SnNiPF (P4/mmm)

SnNiPF was modelled from SnCuPF (P4/mmm; itself a randomly generated crystal) by replacing Cu by Ni.

The geometry is from PBE (our DFT code, 420 eV cutoff) under symmetry constraints. Values from LDA+U (VASP; U = 3.32 eV on Co d, U = 6.2 eV on Ni d, U = 7 eV on Cu d, U = 5 eV on Zn d) and the machine-learned potential CHGNet 0.3.0 follow a separate relaxation.

Computing times, on virtual CPUs of a shared Intel Xeon (Granite Rapids) server
Method | k-points | One run
PBE (our DFT code) | 10×10×8 | 93 s on 1 CPU
LDA+U (VASP) | 10×10×8 | not given
CHGNet 0.3.0 | n/a | under 1 s on 1 CPU
One run is the wall time to compute the 4-atom cell from scratch, at fixed geometry with those k-points, plus any analysis of its bands, orbitals and charges, which differs between methods.

A machine-learned potential finds that this structure, once disturbed, distorts and gains at least 56 meV per atom. The formation energy's elemental references include orthorhombic P. The density of states is a broadened average over interpolated bands, and can be 20% or more from the value at the Fermi level itself. Bulk SnNiPF was computed with parallel spins. At its relaxed geometry under PBE, the lower of two antiparallel starts ends about 20 meV per magnetic atom higher, and no other order was tried.

The crystal is tetragonal (P4/mmm). Its primitive cell in POSCAR format:
SnNiPF
1.0
3.9444 0 0
0 3.9444 0
0 0 4.4806
F P Ni Sn
1 1 1 1
Direct
0 0 0.5
0.5 0.5 0
0.5 0.5 0.5
0 0 0

At 0 K, PBE finds it unstable, with imaginary vibration at the zone centre (down to 103i cm⁻¹).

Property | Method and value
Formation energy (eV/atom) | PBE gives −0.474
Spin moment per atom (μB) | PBE gives 0.19, LDA+U gives 0.25
Volume per atom (Å³) | PBE gives 17.43, LDA+U gives 16.32, CHGNet 0.3.0 gives 16.97
Bulk modulus (GPa) | PBE gives 63
Density of states at E_F (states/eV per atom) | PBE gives 1.08, LDA+U gives 0.13
Shear modulus (GPa) | PBE gives 27

It has no band gap in PBE, and the states at the Fermi level are mainly Ni d. Local-orbital PBEsol in the program SIESTA disagrees on the bulk modulus, giving 83 GPa.